Relaxed structures: amorphous SiO2/HfO2 with an oxide layer of 50% Eu and 50% Ga

Each slab has the added oxide between SiO2 below and HfO2 above. Learned potentials melted, quenched and relaxed it. DFT then relaxed only its middle, for up to 12 steps.

A slab (Eu4Ga4Hf24O108Si24), relaxed in r2SCAN:
164
Lattice="10.5 0 0 0 10.5 0 0 0 29" pbc="T T F"
O 6.974 1.133 5.243
O 4.211 0.313 5.424
O 9.504 0.503 5.434
O 8.792 3.213 5.433
O 1.548 0.157 5.468
Si 8.408 1.641 5.832
O 10.424 8.464 5.961
Si 5.689 0.572 6.094
Si 2.854 0.858 6.14
O 9.564 5.928 6.081
Si 0.152 10.073 6.127
O 3.076 2.492 6.215
Si 8.686 4.574 6.378
O 7.142 5.053 6.36
O 6.045 9.573 6.588
Si 9.586 7.378 6.859
O 4.683 4.481 6.977
O 8.088 7.968 6.958
O 5.433 1.809 7.131
Si 4.251 2.934 7.276
Si 5.97 5.375 7.424
O 8.391 1.663 7.467
O 5.741 6.997 7.503
Si 6.633 8.383 7.501
O 2.651 0.529 7.75
O 0.504 2.255 7.805
O 0.215 10.229 7.763
O 9.149 4.119 7.872
Si 9.465 2.589 8.269
Si 1.196 0.878 8.384
O 10.138 7.206 8.392
O 3.826 2.789 8.816
O 6.43 4.784 8.86
O 6.766 9.087 8.943
O 9.204 2.268 9.809
Si 0.29 7.442 9.877
O 1.005 1.048 9.991
O 2.227 4.58 10.02
O 1.82 8.099 10.047
Si 3.459 3.568 10.185
O 6.406 2.541 10.404
Si 6.272 4.181 10.365
O 4.601 8.305 10.402
Si 6.126 8.886 10.408
O 0.178 5.974 10.55
O 9.76 8.372 10.742
O 4.71 4.417 10.768
Si 10.387 1.917 10.862
O 6.181 10.406 10.893
Si 3.084 8.621 11.014
O 2.966 2.438 11.223
Si 1.096 4.803 11.179
O 3.128 10.257 11.193
O 7.167 8.031 11.339
O 0.333 3.384 11.392
Si 6.346 1.356 11.481
O 7.261 4.801 11.481
Si 8.684 8.219 11.936
O 9.851 1.022 12.04
Si 3.3 1.109 12.04
O 4.912 1.412 12.405
O 2.954 8.022 12.487
O 7.502 1.414 12.6
O 1.651 5.238 12.601
O 9.038 6.945 12.926
O 8.739 9.437 12.976
Hf 7.794 5.211 13.335
Si 8.942 0.533 13.382
O 2.424 1.059 13.403
Ga 2.437 6.587 13.48
O 6.538 6.505 14.112
O 3.897 5.879 14.305
O 10.334 0.739 14.353
O 6.966 3.745 14.371
Eu 5.982 1.456 14.464
Si 1.287 1.414 14.561
O 9.475 5.126 14.636
Ga 10.036 6.957 14.644
O 7.922 0.42 14.752
O 1.152 3.008 14.822
O 1.315 7.318 14.791
Si 5.22 6.287 15.055
O 5.145 10.115 15.22
Eu 7.171 8.986 15.752
O 1.954 0.78 15.912
Hf 10.483 3.988 16.026
O 8.948 7.529 15.999
O 5.079 7.645 15.962
Eu 3.313 9.374 15.975
O 8.871 2.945 16.22
O 5.606 5.3 16.317
Hf 6.992 3.756 16.406
O 5.652 2.259 16.471
O 0.308 5.484 17.513
O 7.643 10.216 17.518
O 7.852 5.138 17.608
O 0.589 2.902 17.718
Ga 2.029 1.487 17.754
O 7.061 7.716 17.919
O 3.544 7.995 17.932
Eu 9.084 1.429 18.016
O 3.45 5.52 17.984
Hf 5.209 6.684 17.965
Hf 8.982 6.811 18.021
O 3.224 10.488 17.963
O 3.551 2.601 18.07
O 0.226 7.988 18.051
Ga 5.327 1.809 18.335
O 7.129 2.731 18.282
Hf 1.86 6.76 18.39
O 0.649 0.413 18.523
O 5.509 0.12 19.21
O 5.634 5.273 19.307
Hf 7.208 9.377 19.305
Hf 0.266 4.107 19.474
Hf 3.619 4.069 19.461
Hf 7.425 4.275 19.523
Hf 0.015 9.373 19.529
Hf 3.825 9.371 19.465
O 9.145 5.44 19.641
O 8.831 0.007 19.757
O 1.772 5.477 19.838
O 8.851 8.025 19.798
O 5.369 8.079 19.827
O 9.101 2.895 19.896
O 1.953 8.32 19.916
O 1.912 2.918 20.006
O 5.272 2.855 19.985
O 0.177 4.034 21.578
O 3.67 4.034 21.576
O 7.181 4.032 21.578
O 0.176 9.283 21.571
O 3.673 9.282 21.57
O 7.181 9.282 21.572
O 0.174 1.506 21.773
O 3.672 1.505 21.77
O 7.177 1.504 21.768
O 0.173 6.753 21.771
O 3.675 6.754 21.771
O 7.174 6.752 21.767
Hf 1.923 2.621 22.062
Hf 5.424 2.619 22.055
Hf 8.926 2.623 22.06
Hf 1.923 7.868 22.053
Hf 5.425 7.869 22.055
Hf 8.924 7.87 22.053
Hf 0.174 0.03 23.159
Hf 3.673 0.03 23.157
Hf 7.176 0.033 23.157
Hf 0.173 5.283 23.164
Hf 3.673 5.282 23.162
Hf 7.174 5.285 23.161
O 1.926 3.986 23.538
O 5.421 3.987 23.526
O 8.929 3.988 23.537
O 1.926 9.233 23.527
O 5.425 9.237 23.526
O 8.927 9.236 23.529
O 1.923 1.176 23.588
O 5.425 1.178 23.58
O 8.924 1.18 23.587
O 1.923 6.43 23.585
O 5.425 6.43 23.588
O 8.92 6.431 23.585

A slab (Eu4Ga4Hf24O108Si24), relaxed in r2SCAN:
164
Lattice="10.5 0 0 0 10.5 0 0 0 29" pbc="T T F"
O 3.003 5.303 5.186
O 2.218 7.992 5.219
O 0.328 6.162 5.419
O 0.389 10.054 5.456
O 3.007 0.001 5.749
O 3.948 2.685 5.74
Si 1.937 6.441 5.724
O 8.006 0.011 5.877
O 9.13 8.247 5.945
Si 4.059 4.326 6.032
O 5.602 4.932 5.966
Si 1.809 9.397 5.981
O 8.254 5.712 6.184
Si 9.46 9.825 6.24
Si 9.542 6.713 6.297
Si 3.913 1.186 6.458
O 5.473 0.71 6.614
Si 6.841 5.403 6.963
Si 6.946 0.243 7.12
O 2.064 6.485 7.349
O 3.537 4.511 7.513
O 1.465 8.93 7.544
O 9.767 10.467 7.73
O 6.519 6.773 7.787
O 10.076 6.903 7.824
O 3.166 1.264 7.904
O 7.048 4.171 8.019
O 6.835 9.361 7.99
O 7.665 1.368 8.072
Si 1.074 7.456 8.184
Si 9.141 1.09 8.746
Si 6.793 7.977 8.846
O 10.055 2.446 8.982
Si 3.893 4.407 9.157
Si 3.121 1.339 9.517
Si 6.96 4.178 9.631
O 5.374 8.165 9.595
O 3.457 2.934 9.777
O 5.404 4.615 9.775
O 1.362 7.434 9.752
O 3.163 5.649 9.876
O 7.983 7.912 9.923
O 4.121 0.123 10.024
O 8.782 0.323 10.132
O 8.196 5.285 10.134
O 1.739 1.049 10.348
O 7.467 2.944 10.483
Si 4.647 9.193 10.601
Si 2.549 6.893 10.725
Eu 9.561 3.283 10.949
Si 8.239 6.682 10.994
O 3.477 8.197 11.154
Ga 7.729 10.06 11.328
O 0.629 9.391 11.496
O 9.692 6.989 11.642
Si 1.031 0.446 11.697
O 5.87 9.571 11.671
O 7.007 6.582 11.975
O 10.195 1.334 12.08
O 1.98 6.245 12.072
Si 10.15 8.411 12.37
O 8.757 9.196 12.587
O 7.236 0.683 12.812
O 2.042 0.628 12.943
O 4.545 0.714 13.074
O 0.557 4.3 13.186
O 4.353 5.739 13.343
Ga 5.811 6.744 13.258
O 8.719 3.17 13.383
Ga 8.894 1.257 13.506
Hf 2.547 5.007 13.493
Si 5.894 10.373 13.465
Si 3.22 1.337 13.782
O 0.392 8.239 13.769
O 3.087 2.999 13.896
O 5.93 8.655 13.956
Si 10.107 3.507 14.209
O 0.273 2.068 14.617
O 6.729 6.476 14.915
O 6.069 0.326 15.049
O 1.852 5.831 15.184
Ga 0.949 7.503 15.246
O 8.711 1.046 15.327
O 3.27 1.005 15.378
Si 6.273 7.961 15.501
O 9.644 4.099 15.708
Eu 6.876 4.305 15.957
O 4.753 3.913 16.118
O 4.876 7.818 16.238
Hf 3.275 2.719 16.315
O 10.194 6.844 16.414
O 7.422 8.699 16.384
O 1.983 8.397 16.5
Hf 7.252 0.336 16.572
Hf 10.288 1.734 16.577
O 1.392 3.263 16.599
Hf 0.701 5.133 16.888
O 1.261 0.487 17.269
O 6.981 2.343 17.29
O 9.106 0.249 17.53
Si 1.502 9.42 17.635
O 7.005 5.644 17.666
O 2.508 5.443 18.047
Eu 3.881 7.407 18.022
Eu 8.728 7.299 18.094
O 6.273 0.122 18.365
O 3.149 2.457 18.401
O 9.986 5.264 18.446
O 10.018 2.346 18.576
O 0.276 8.927 18.569
O 2.897 9.497 18.581
O 5.87 7.83 19.005
Hf 6.487 2.146 19.242
Hf 9.729 0.108 19.367
Hf 2.908 0.805 19.429
O 5.165 3.655 19.405
Hf 6.439 5.353 19.52
Hf 3.132 4.351 19.592
O 8.395 9.029 19.593
O 7.745 3.705 19.701
Hf 9.819 3.844 19.816
Hf 6.53 9.381 19.897
O 4.418 5.953 20.012
O 1.073 0.79 20.138
O 8.079 6.28 20.14
O 4.757 0.873 20.155
O 8.009 0.987 20.153
O 1.262 4.213 20.213
O 2.87 2.475 21.722
O 6.367 2.475 21.719
O 9.868 2.477 21.719
O 2.87 7.722 21.706
O 6.374 7.726 21.705
O 9.877 7.723 21.703
O 2.874 5.193 21.905
O 6.372 5.196 21.898
O 9.872 5.195 21.903
O 2.872 10.447 21.91
O 6.37 10.449 21.914
O 9.873 10.449 21.907
Hf 1.122 1.063 22.201
Hf 4.621 1.064 22.206
Hf 8.123 1.064 22.203
Hf 1.123 6.31 22.186
Hf 4.622 6.312 22.184
Hf 8.123 6.313 22.184
Hf 2.872 3.728 23.304
Hf 6.371 3.731 23.299
Hf 9.87 3.729 23.301
Hf 2.872 8.971 23.294
Hf 6.372 8.973 23.295
Hf 9.874 8.972 23.291
O 1.117 2.43 23.676
O 4.623 2.433 23.679
O 8.12 2.435 23.675
O 1.122 4.873 23.719
O 4.623 4.877 23.72
O 8.119 4.879 23.718
O 1.122 7.674 23.662
O 4.625 7.679 23.657
O 8.125 7.68 23.657
O 1.122 10.116 23.723
O 4.619 10.12 23.728
O 8.125 10.121 23.724

A slab (Eu4Ga4Hf24O108Si24), relaxed in r2SCAN:
164
Lattice="10.5 0 0 0 10.5 0 0 0 29" pbc="T T F"
O 0.218 3.483 5.447
O 7.656 1.917 5.521
O 2.867 2.865 5.485
O 5.545 3.432 5.452
O 0.972 0.906 5.584
O 0.403 8.743 5.641
O 8.999 10.304 5.64
O 10.279 6.094 5.758
O 8.203 4.44 5.856
Si 1.363 2.436 5.974
Si 7.058 3.302 6.069
Si 9.795 4.607 6.208
O 2.228 7.192 6.17
Si 0.024 10.211 6.162
Si 4.264 2.882 6.332
Si 7.805 0.562 6.386
Si 0.621 7.326 6.381
O 6.435 10.212 6.381
O 4.045 9.175 6.631
O 4.459 1.349 6.86
Si 3.308 7.849 7.179
Si 5.028 10.358 7.164
O 4.31 6.599 7.469
O 1.403 2.57 7.596
O 6.815 3.069 7.64
O 4.238 3.925 7.589
O 10.083 4.404 7.819
O 0.079 10.281 7.799
O 8.265 0.832 7.931
O 2.075 5.135 8.001
O 0.199 7.421 7.965
Si 3.682 5.298 8.223
Si 1.043 3.939 8.395
O 2.537 8.238 8.568
O 5.268 10.115 8.743
Si 9.358 0.05 8.852
Si 1.149 7.822 9.194
O 8.464 9.227 9.236
Si 6.606 3.236 9.274
O 5.173 2.584 9.722
O 4.243 5.598 9.727
O 6.65 4.795 9.766
O 6.612 7.38 9.809
O 9.884 0.956 10.046
O 0.921 3.802 9.957
O 7.862 2.622 10.127
Si 5.757 6.045 10.243
O 0.41 8.869 10.233
O 1.171 6.642 10.348
Si 7.991 8.107 10.3
Si 4.914 9.999 10.357
O 9.094 6.952 10.584
O 3.828 0.635 10.745
O 4.301 8.522 10.783
Si 9.013 1.911 10.986
Si 4.218 2.186 11.03
Si 0.004 7.522 11.153
O 6.17 10.398 11.331
O 2.689 2.799 11.377
Si 1.186 3.469 11.513
O 10.152 2.799 11.79
O 5.409 6.344 11.842
O 8.022 8.829 11.76
O 8.347 1.044 12.213
Si 4.355 7.633 12.166
O 5.02 2.777 12.275
Si 7.387 10.173 12.424
O 1.513 4.662 12.556
O 3.138 6.738 12.747
O 0.241 7.655 12.709
Eu 3.917 4.364 13.201
O 4.808 8.749 13.233
Ga 1.392 6.36 13.306
O 9.079 4.891 13.738
Eu 9.206 2.671 14.04
O 7.351 9.94 14.003
O 1.04 2.333 14.089
O 7.12 2.693 14.682
Si 4.581 9.042 14.83
O 0.907 6.479 15.051
O 4.676 4.277 15.167
O 4.571 0.083 15.319
O 3.204 8.286 15.275
Hf 9.53 5.677 15.379
O 5.75 8.134 15.573
Ga 7.447 8.906 15.556
O 9.79 0.841 15.843
Eu 1.034 8.772 15.801
Hf 1.013 1.993 15.949
O 8.884 7.681 15.89
O 10.14 3.763 15.975
Hf 6.337 3.64 16.06
O 2.028 0.223 16.182
O 7.867 4.934 16.528
O 2.766 2.589 16.891
Hf 3.781 0.684 17.099
O 7.496 9.777 17.197
Eu 4.058 7.376 17.255
O 5.231 2.397 17.431
O 7.878 2.31 17.495
O 5.303 5.4 17.541
O 10.105 5.882 17.622
O 10.157 9.25 17.669
Hf 9.061 0.574 17.773
O 2.63 5.695 17.844
O 2.051 8.291 17.795
O 4.719 9.495 17.77
Hf 9.171 3.868 17.858
Ga 9.245 7.587 17.92
O 0.042 2.231 17.95
Hf 3.724 4.01 17.981
O 7.602 7.464 18.739
O 2.368 0.552 18.855
Hf 6.293 9.423 18.986
Hf 6.481 2.217 19.135
Hf 1.061 5.632 19.104
Hf 6.442 5.806 19.127
Hf 1.138 9.406 19.138
O 7.56 4.127 19.178
O 7.631 0.519 19.311
Ga 1.345 2.077 19.318
O 2.217 3.747 19.3
O 5.148 7.478 19.506
O 10.303 0.412 19.586
O 5.162 0.646 19.573
O 5.017 3.941 19.602
O 10.225 4.205 19.584
O 0.049 7.49 19.575
O 1.024 2.263 21.201
O 6.273 2.262 21.199
O 1.026 5.764 21.202
O 6.275 5.764 21.201
O 1.025 9.262 21.2
O 6.275 9.262 21.201
O 3.746 2.261 21.395
O 8.997 2.26 21.394
O 3.746 5.759 21.396
O 8.997 5.76 21.396
O 3.747 9.258 21.396
O 8.996 9.26 21.396
Hf 4.86 0.51 21.683
Hf 10.11 0.51 21.683
Hf 4.86 4.009 21.684
Hf 10.112 4.009 21.684
Hf 4.861 7.509 21.685
Hf 10.111 7.511 21.684
Hf 2.274 2.258 22.784
Hf 7.524 2.258 22.784
Hf 2.274 5.758 22.787
Hf 7.525 5.758 22.786
Hf 2.275 9.257 22.786
Hf 7.524 9.258 22.784
O 0.979 0.512 23.157
O 3.42 0.508 23.206
O 6.228 0.513 23.157
O 8.67 0.508 23.207
O 0.978 4.012 23.158
O 3.42 4.008 23.21
O 6.229 4.012 23.156
O 8.67 4.008 23.209
O 0.978 7.514 23.16
O 3.419 7.506 23.209
O 6.228 7.512 23.16
O 8.669 7.508 23.208

A slab (Eu4Ga4Hf24O108Si24), relaxed in r2SCAN:
164
Lattice="10.5 0 0 0 10.5 0 0 0 29" pbc="T T F"
O 1.528 5.65 5.325
O 10.086 7.745 5.424
O 2.357 2.89 5.526
O 7.409 8.107 5.513
O 4.692 8.739 5.466
O 2.846 0.21 5.574
O 0.362 1.265 5.6
O 3.949 4.829 5.95
O 2.122 8.178 5.944
Si 0.961 7.053 6.006
O 8.904 10.155 5.994
Si 1.901 1.433 6.088
Si 2.369 4.428 6.08
Si 8.849 8.543 6.145
O 8.444 2.309 6.226
O 6.804 4.389 6.238
Si 3.306 9.261 6.172
Si 5.981 8.136 6.276
Si 9.491 1.085 6.445
Si 5.364 5.053 6.719
O 5.612 6.641 6.759
Si 8.04 3.655 7.049
O 9.398 4.539 7.301
O 1.598 4.3 7.535
O 0.579 6.617 7.523
O 6.166 9.104 7.584
O 1.927 1.31 7.721
O 8.875 8.168 7.719
O 3.611 9.394 7.772
O 9.86 1.13 8.033
Si 0.256 5.11 8.039
O 5.057 4.369 8.15
O 7.438 3.297 8.526
Si 4.966 9.235 8.663
Si 0.757 1.27 8.837
O 4.921 0.245 9.307
Si 6.11 3.82 9.301
Si 9.079 8.034 9.347
O 0.287 2.634 9.649
O 0.3 5.203 9.621
O 4.997 8.076 9.796
O 0.127 8.027 9.89
O 8.346 9.345 9.945
O 0.998 0.185 9.983
O 8.437 6.661 9.988
O 5.446 2.631 10.129
Si 4.419 1.411 10.293
O 2.934 2.179 10.301
O 6.634 4.885 10.398
Si 0.045 3.929 10.543
O 2.672 8.122 10.801
Si 7.95 5.544 11.074
Si 4.211 7.769 11.233
Si 1.113 8.011 11.178
O 9.139 4.303 11.297
Si 0.505 0.266 11.541
Si 8.257 9.92 11.467
O 9.421 0.607 11.639
O 6.806 0.08 11.677
O 1.15 3.772 11.73
O 4.323 0.748 11.754
Si 2.328 2.567 11.779
O 4.253 6.261 11.79
O 0.799 9.308 12.134
O 0.861 6.74 12.155
O 1.4 1.352 12.343
O 4.88 8.787 12.333
O 8.554 8.773 12.508
Si 5.43 10.32 12.525
O 7.69 6.016 12.583
O 3.429 3.134 12.787
Ga 3.849 4.998 13.059
Si 1.319 6.61 13.748
Eu 10.149 4.094 13.768
O 2.217 5.285 13.889
O 5.572 0.463 13.973
O 5.255 4.47 14.081
Ga 6.897 5.253 14.122
O 2.102 7.914 14.229
O 8.146 3.919 14.471
O 10.396 6.252 14.479
Eu 8.816 8.03 14.462
Eu 4.546 2.158 14.879
O 10.388 2.302 15.058
O 6.92 6.816 15.222
Ga 1.498 9.311 15.154
O 2.516 0.322 15.254
O 7.404 9.674 15.336
Eu 8.111 1.544 15.515
O 10.218 9.554 15.451
Ga 1.448 1.783 15.926
O 2.848 3.117 15.912
O 6.235 2.808 16.153
Hf 6.488 8.366 16.426
O 4.531 8.549 16.635
O 4.462 0.747 17.226
O 8.536 8.159 17.207
O 1.46 8.52 17.176
O 1.243 0.529 17.431
O 8.62 0.455 17.385
O 8.479 2.989 17.422
O 1.049 3.07 17.532
Hf 6.697 4.172 17.549
O 4.774 5.126 17.484
O 8.338 5.47 17.496
O 1.244 5.568 17.51
Hf 2.848 4.256 17.594
Hf 10.053 9.511 17.601
Hf 3.194 9.658 17.575
Hf 9.999 4.255 18.011
O 6.407 7.793 18.466
O 3.178 2.779 18.901
O 6.425 2.808 18.94
Hf 8.319 6.938 18.878
Hf 1.431 7.024 18.907
O 3.261 8.008 18.927
Hf 4.876 1.474 18.998
Hf 8.281 1.567 18.996
Hf 4.824 6.623 18.976
Hf 1.254 1.692 19.063
O 10.168 8.041 19.063
O 3.082 0.218 19.42
O 10.101 0.254 19.427
O 10 2.817 19.43
O 3.011 5.517 19.41
O 6.58 5.491 19.431
O 6.578 0.345 19.459
O 10.025 5.579 19.482
O 1.317 1.427 21.081
O 4.818 1.425 21.083
O 8.32 1.428 21.082
O 1.32 6.675 21.081
O 4.819 6.675 21.078
O 8.318 6.678 21.08
O 1.323 4.149 21.277
O 4.821 4.149 21.278
O 8.32 4.15 21.276
O 1.325 9.4 21.279
O 4.821 9.399 21.278
O 8.321 9.401 21.277
Hf 3.073 0.014 21.568
Hf 6.571 0.014 21.567
Hf 10.073 0.014 21.565
Hf 3.071 5.264 21.565
Hf 6.571 5.264 21.564
Hf 10.072 5.264 21.563
Hf 1.321 2.677 22.666
Hf 4.821 2.679 22.667
Hf 8.321 2.679 22.666
Hf 1.322 7.927 22.665
Hf 4.821 7.926 22.665
Hf 8.32 7.928 22.665
O 3.069 1.386 23.037
O 6.571 1.385 23.037
O 10.071 1.382 23.038
O 3.073 6.635 23.035
O 6.569 6.634 23.035
O 10.07 6.632 23.035
O 3.071 3.827 23.095
O 6.572 3.826 23.092
O 10.071 3.823 23.088
O 3.072 9.076 23.097
O 6.571 9.075 23.093
O 10.072 9.072 23.088

A slab (Eu4Ga4Hf24O108Si24), relaxed in r2SCAN:
164
Lattice="10.5 0 0 0 10.5 0 0 0 29" pbc="T T F"
O 2.196 9.582 5.349
O 3.457 1.497 5.488
O 4.907 9.695 5.507
O 2.229 6.995 5.634
O 3.56 4.339 5.731
O 10.252 8.343 5.864
Si 3.481 10.419 5.919
Si 1.383 8.343 6.068
O 7.583 8.795 6.119
Si 3.714 2.834 6.418
Si 2.72 5.62 6.398
O 10.402 2.577 6.629
Si 6.082 9.27 6.584
O 9.355 0.16 6.704
O 1.267 4.969 6.718
Si 9.071 9.065 6.775
O 5.261 2.635 6.938
O 6.335 0.138 7.399
Si 0.986 3.529 7.392
O 5.471 8.047 7.448
Si 9.438 1.567 7.485
O 2.467 2.821 7.515
O 7.912 2.169 7.638
O 3.667 6.087 7.644
O 3.37 10.364 7.56
O 1.453 8.596 7.674
Si 6.341 1.71 7.754
O 9.073 8.654 8.364
Si 4.519 7.212 8.456
Si 2.511 9.425 8.577
O 0.241 3.894 8.766
O 10.253 1.353 8.879
O 9.43 6.233 9.104
O 3.45 8.221 9.168
O 5.933 1.707 9.3
O 5.337 6.433 9.576
Si 9.557 7.76 9.617
O 1.908 10.456 9.612
Si 9.791 4.773 9.794
Si 0.723 0.95 10.107
O 8.341 4.025 10.15
O 0.508 8.131 10.285
Si 5.54 1.546 10.833
O 1.401 2.228 10.818
O 3.959 1.76 10.946
O 8.556 8.056 10.867
O 0.028 0.025 11.242
O 10.466 5.053 11.245
Si 5.463 6.529 11.169
Si 7.328 3.979 11.438
O 5.958 0.127 11.507
O 6.437 5.329 11.547
O 6.346 2.724 11.572
O 5.93 8.015 11.558
Si 0.747 9.088 11.616
Si 2.742 2.502 11.7
O 2.968 4.114 11.747
O 4.049 6.431 11.992
O 2.219 9.059 12.198
Si 6.202 9.337 12.427
Si 8.768 8.086 12.482
O 8.173 3.927 12.817
Si 3.249 5.243 12.849
Ga 9.555 5.198 12.806
O 10.29 8.547 12.857
O 7.738 9.24 13.031
O 8.489 6.667 13.132
O 2.72 2.024 13.214
O 1.956 6.048 13.452
Eu 3.366 8.088 13.716
O 5.379 9.229 13.817
O 4.296 4.982 14.065
O 0.328 1.184 14.205
O 7.851 1.447 14.362
O 9.975 4.699 14.52
Ga 1.669 2.385 14.629
Si 9.366 1.149 14.894
O 2.935 9.858 14.971
Eu 7.781 3.628 15.098
Hf 0.922 5.794 15.332
O 2.088 4.055 15.377
Eu 7.018 9.9 15.471
O 9.233 10.135 15.476
O 2.257 7.358 15.749
Eu 0.747 9.273 15.715
Ga 4.017 4.25 15.753
O 9.979 7.278 15.791
Si 3.666 0.356 15.976
O 2.724 1.693 16.004
O 9.476 2.355 15.988
O 5.684 3.431 16.028
O 5.25 0.68 16.057
O 3.765 5.343 17.262
O 0.741 5.759 17.429
O 7.373 8.636 17.432
O 0.577 0.51 17.537
O 7.655 0.791 17.489
O 3.3 10.377 17.493
O 7.751 3.328 17.619
O 7.626 6.117 17.619
Hf 6.007 2.101 17.7
Hf 9.449 7.094 17.775
O 4.395 7.962 17.785
O 0.761 8.347 17.774
O 0.676 3.036 17.874
Hf 2.549 7.04 17.854
Hf 9.407 1.929 18.011
O 4.064 2.71 17.963
Hf 2.253 1.761 18.136
Ga 6.116 7.223 18.178
O 5.692 0.409 18.987
Hf 4.113 4.413 19.139
Hf 7.562 9.866 19.081
Hf 0.699 4.539 19.193
Hf 7.628 4.639 19.162
O 5.763 5.662 19.222
Hf 4.136 9.584 19.176
Hf 0.607 9.768 19.206
O 9.474 5.665 19.251
O 9.341 0.417 19.395
O 2.44 5.679 19.376
O 9.277 8.396 19.442
O 5.995 3.178 19.54
O 2.293 0.422 19.615
O 9.336 3.183 19.649
O 2.447 8.35 19.577
O 2.365 3.184 19.694
O 5.984 8.459 19.672
O 0.632 4.32 21.28
O 4.131 4.319 21.282
O 7.634 4.321 21.281
O 0.632 9.568 21.263
O 4.129 9.567 21.262
O 7.631 9.568 21.264
O 0.634 1.797 21.471
O 4.136 1.794 21.471
O 7.635 1.796 21.473
O 0.632 7.042 21.463
O 4.134 7.042 21.465
O 7.633 7.042 21.464
Hf 2.383 8.159 21.747
Hf 5.884 8.159 21.747
Hf 9.384 8.158 21.747
Hf 2.385 2.911 21.767
Hf 5.885 2.911 21.768
Hf 9.384 2.912 21.767
Hf 0.634 0.322 22.85
Hf 4.135 0.32 22.85
Hf 7.635 0.322 22.852
Hf 0.633 5.578 22.86
Hf 4.133 5.579 22.861
Hf 7.633 5.579 22.861
O 2.381 4.286 23.236
O 5.883 4.287 23.235
O 9.382 4.286 23.236
O 2.385 9.534 23.215
O 5.882 9.533 23.214
O 9.386 9.531 23.215
O 2.385 1.472 23.287
O 5.886 1.471 23.289
O 9.384 1.471 23.289
O 2.382 6.728 23.28
O 5.883 6.729 23.282
O 9.383 6.728 23.282

A slab (Eu4Ga4Hf24O108Si24), relaxed in r2SCAN:
164
Lattice="10.5 0 0 0 10.5 0 0 0 29" pbc="T T F"
O 2.8 1.732 5.207
O 3.78 4.45 5.301
O 2.109 9.531 5.44
O 5.702 6.305 5.556
O 2.849 6.98 5.633
Si 3.501 2.99 5.99
Si 4.111 5.93 5.951
O 8.087 7.658 6.026
Si 2.239 0.499 6.138
O 0.204 7.961 6.338
Si 1.842 8.138 6.282
O 8.111 5.045 6.428
Si 7.133 6.383 6.428
O 4.866 2.257 6.48
O 9.102 10.183 6.543
O 0.777 1.049 6.565
Si 9.228 8.556 6.795
O 8.94 2.442 6.853
Si 9.775 1.052 7.152
O 2.535 3.349 7.254
O 3.264 0.193 7.419
Si 8.142 3.76 7.454
O 4.159 5.885 7.575
O 6.579 3.515 7.732
O 2.259 8.384 7.851
Si 5.511 2.351 7.954
O 6.653 6.576 7.97
O 4.837 8.443 7.984
Si 3.508 9.333 8.313
Si 5.133 6.892 8.419
O 8.918 8.432 8.386
O 6.283 1.079 8.6
O 9.939 0.973 8.772
Si 2.794 3.078 8.824
O 4.367 2.756 9.023
O 8.663 4.085 8.964
O 1.883 1.809 9.252
O 2.421 4.232 9.882
Si 8.507 8.754 9.901
O 3.615 9.73 9.869
Si 0.5 1.394 9.96
O 4.826 6.564 9.959
Si 6.847 0.954 10.126
O 7.892 10.235 10.155
Si 7.843 3.897 10.363
O 6.365 4.528 10.519
O 7.366 7.757 10.468
O 7.613 2.301 10.595
O 9.82 8.546 10.8
O 0.011 2.666 10.854
O 0.78 0.171 10.972
O 5.545 0.721 11.045
Si 5.3 5.569 11.155
Si 4.413 10.059 11.263
O 8.875 4.591 11.414
Si 2.565 4.184 11.507
O 3.972 4.921 11.832
O 5.266 8.782 11.756
Si 0.358 9.325 11.761
Si 10.27 3.904 11.858
Si 6.588 7.893 11.9
O 1.107 4.922 11.958
O 1.46 8.263 12.246
O 2.528 2.804 12.307
O 6.088 6.408 12.288
O 3.384 10.475 12.394
O 7.601 8.512 12.988
O 10.004 9.793 13.121
Ga 3.078 1.434 13.38
O 9.957 3.401 13.369
Hf 1.373 6.955 13.747
Si 9.002 8.624 13.788
O 9.832 7.264 13.877
O 3.31 6.737 14.126
O 4.646 1.861 14.351
Si 10.137 4.109 14.801
O 0.855 5.172 14.81
O 2.148 0.869 14.927
O 5.753 5.003 14.93
Ga 4.763 3.552 15.024
O 8.665 9.333 15.206
O 1.668 8.219 15.327
O 5.569 8.685 15.483
O 8.749 4.509 15.599
Eu 10.466 0.412 15.689
Hf 3.775 7.853 15.657
O 0.1 2.915 15.842
O 3.398 3.202 16.169
Ga 7.022 5.146 16.195
Hf 6.938 9.938 16.173
Hf 3.693 1.086 16.323
O 8.293 1.19 16.313
O 5.627 0.845 16.794
Eu 1.723 4.476 16.963
O 3.326 9.603 16.952
Hf 8.883 2.881 17.142
O 3.217 6.567 17.086
Ga 1.205 7.976 17.117
O 6.942 3.576 17.256
O 0.142 9.466 17.313
O 0.37 6.372 17.376
O 6.894 6.094 17.755
O 10.289 1.457 18.017
O 7.192 9.437 18.007
O 3.164 1.362 18.231
O 10.284 4.09 18.403
O 3.255 4.437 18.621
O 1.942 8.152 18.873
Eu 6.694 1.04 18.97
Hf 3.38 6.468 19.146
O 4.56 8.132 19.135
Hf 3.293 9.77 19.051
O 8.219 2.848 19.206
Hf 6.745 4.377 19.197
Hf 10.21 6.066 19.215
O 9.343 7.892 19.307
Hf 10.254 9.658 19.265
Eu 6.832 7.685 19.372
O 5.46 2.892 19.528
Hf 10.237 2.399 19.738
Hf 3.446 2.795 19.653
O 1.483 0.011 19.916
O 4.884 0.229 19.935
O 8.8 0.372 19.936
O 8.352 5.524 19.927
O 5.235 5.703 19.9
O 1.545 5.822 19.957
O 1.56 2.736 20.131
O 3.308 4.094 21.52
O 6.808 4.093 21.522
O 10.307 4.095 21.524
O 3.308 9.342 21.521
O 6.808 9.343 21.521
O 10.307 9.344 21.52
O 3.308 1.369 21.716
O 6.809 1.37 21.718
O 10.308 1.371 21.718
O 3.308 6.62 21.718
O 6.809 6.62 21.718
O 10.309 6.622 21.714
Hf 1.557 0.258 22.003
Hf 5.058 0.257 22.005
Hf 8.557 0.259 22.005
Hf 1.558 5.508 22.006
Hf 5.058 5.508 22.006
Hf 8.559 5.507 22.005
Hf 3.308 2.843 23.104
Hf 6.808 2.845 23.106
Hf 10.309 2.844 23.106
Hf 3.309 8.094 23.105
Hf 6.81 8.092 23.105
Hf 10.309 8.093 23.104
O 1.557 1.697 23.528
O 5.058 1.697 23.53
O 8.559 1.699 23.53
O 1.561 4.138 23.478
O 5.054 4.138 23.479
O 8.555 4.139 23.48
O 1.557 6.947 23.53
O 5.059 6.947 23.53
O 8.561 6.947 23.53
O 1.556 9.388 23.476
O 5.058 9.388 23.478
O 8.557 9.388 23.478
